Relaxed crystal structures

YCu3O6 (C2/c), relaxed in r2SCAN+U:
{"group": "C2/c", "cell": {"a": 6.057, "b": 8.075, "c": 12.225, "beta": 120.17}, "sites": [["Y", "4e", 0, 0.1672, 0.25], ["Cu", "4a", 0, 0, 0], ["Cu", "8f", 0.0045, 0.3341, 0.0031], ["O", "8f", 0.1643, 0.1653, 0.1144], ["O", "8f", 0.1895, 0.5032, 0.1088], ["O", "8f", 0.1881, 0.8308, 0.1044]]}

Y4Cu2O7 (C2/m), relaxed in r2SCAN+U:
{"group": "C2/m", "cell": {"a": 12.586, "b": 7.269, "c": 10.646, "beta": 125.86}, "sites": [["Y", "4i", 0.2228, 0, 0.2824], ["Y", "4i", 0.2453, 0, 0.6638], ["Y", "8j", 0.0093, 0.2427, 0.6747], ["Cu", "4g", 0, 0.3044, 0], ["Cu", "4i", 0.2662, 0, 0.9929], ["O", "4i", 0.134, 0, 0.4102], ["O", "4i", 0.1458, 0, 0.7812], ["O", "4i", 0.3663, 0, 0.203], ["O", "8j", 0.0954, 0.2811, 0.2099], ["O", "8j", 0.1331, 0.2796, 0.5781]]}

Y3Cu3O8 (P21), relaxed in r2SCAN+U:
{"group": "P2_1", "cell": {"a": 6.248, "b": 11.175, "c": 6.247, "beta": 120.59}, "sites": [["Y", "2a", 0.0009, 0.018, 0.0029], ["Y", "2a", 0.662, 0.0159, 0.3327], ["Y", "2a", 0.3374, 0.9825, 0.6695], ["Cu", "2a", 0.9517, 0.2525, 0.2836], ["Cu", "2a", 0.3341, 0.2533, 0.0447], ["Cu", "2a", 0.7241, 0.2536, 0.6818], ["O", "2a", 1.0083, 0.0921, 0.3539], ["O", "2a", 0.3408, 0.0903, 0.9845], ["O", "2a", 0.6493, 0.0899, 0.6626], ["O", "2a", 1.0097, 0.4141, 0.3252], ["O", "2a", 0.3166, 0.4169, 0.9818], ["O", "2a", 0.6692, 0.4179, 0.684], ["O", "2a", 0.6864, 0.261, 0.347], ["O", "2a", 0.0139, 0.2344, 0.0232]]}

Y3Cu3O8 (Cmc21), relaxed in r2SCAN+U:
{"group": "Cmc2_1", "cell": {"a": 10.876, "b": 6.223, "c": 11.15}, "sites": [["Y", "4a", 0, -0.003, 0.98], ["Y", "8b", 0.1691, 0.4969, -0.0052], ["Cu", "4a", 0, 0.3953, 0.2343], ["Cu", "8b", 0.1949, 0.7922, 0.2363], ["O", "4a", 0, 0.325, 0.0747], ["O", "4a", 0, 0.3467, 0.3966], ["O", "8b", 0.1581, 0.8349, 0.0727], ["O", "8b", 0.1662, 0.8314, 0.401], ["O", "8b", 0.1636, 0.4809, 0.2254]]}

Y2Cu2O5 (P-62m), relaxed in r2SCAN+U:
{"group": "P-62m", "cell": {"a": 6.205, "c": 11.187}, "sites": [["Y", "2e", 0, 0, 0.2274], ["Y", "4h", "1/3", "2/3", 0.2737], ["Cu", "3f", 0.3172, 0, 0], ["Cu", "3g", 0.637, 0, 0.5], ["O", "1a", 0, 0, 0], ["O", "2d", "1/3", "2/3", 0.5], ["O", "6i", 0.3598, 0, 0.1601], ["O", "6i", 0.6918, 0, 0.3343]]}

Y3Cu3O8 (P21), relaxed in r2SCAN:
{"group": "P2_1", "cell": {"a": 6.235, "b": 11.166, "c": 6.234, "beta": 120.44}, "sites": [["Y", "2a", 0.0007, 0.018, 0.0017], ["Y", "2a", 0.664, 0.0153, 0.3331], ["Y", "2a", 0.3361, 0.9835, 0.6684], ["Cu", "2a", 0.951, 0.253, 0.282], ["Cu", "2a", 0.3329, 0.2535, 0.0469], ["Cu", "2a", 0.7229, 0.2537, 0.6781], ["O", "2a", 0.009, 0.0924, 0.3524], ["O", "2a", 0.3408, 0.0911, 0.9864], ["O", "2a", 0.6494, 0.0908, 0.6616], ["O", "2a", 0.0101, 0.4148, 0.3268], ["O", "2a", 0.3172, 0.4167, 0.9842], ["O", "2a", 0.6695, 0.4174, 0.6832], ["O", "2a", 0.6803, 0.2606, 0.3427], ["O", "2a", 0.0092, 0.2365, 0.0154]]}
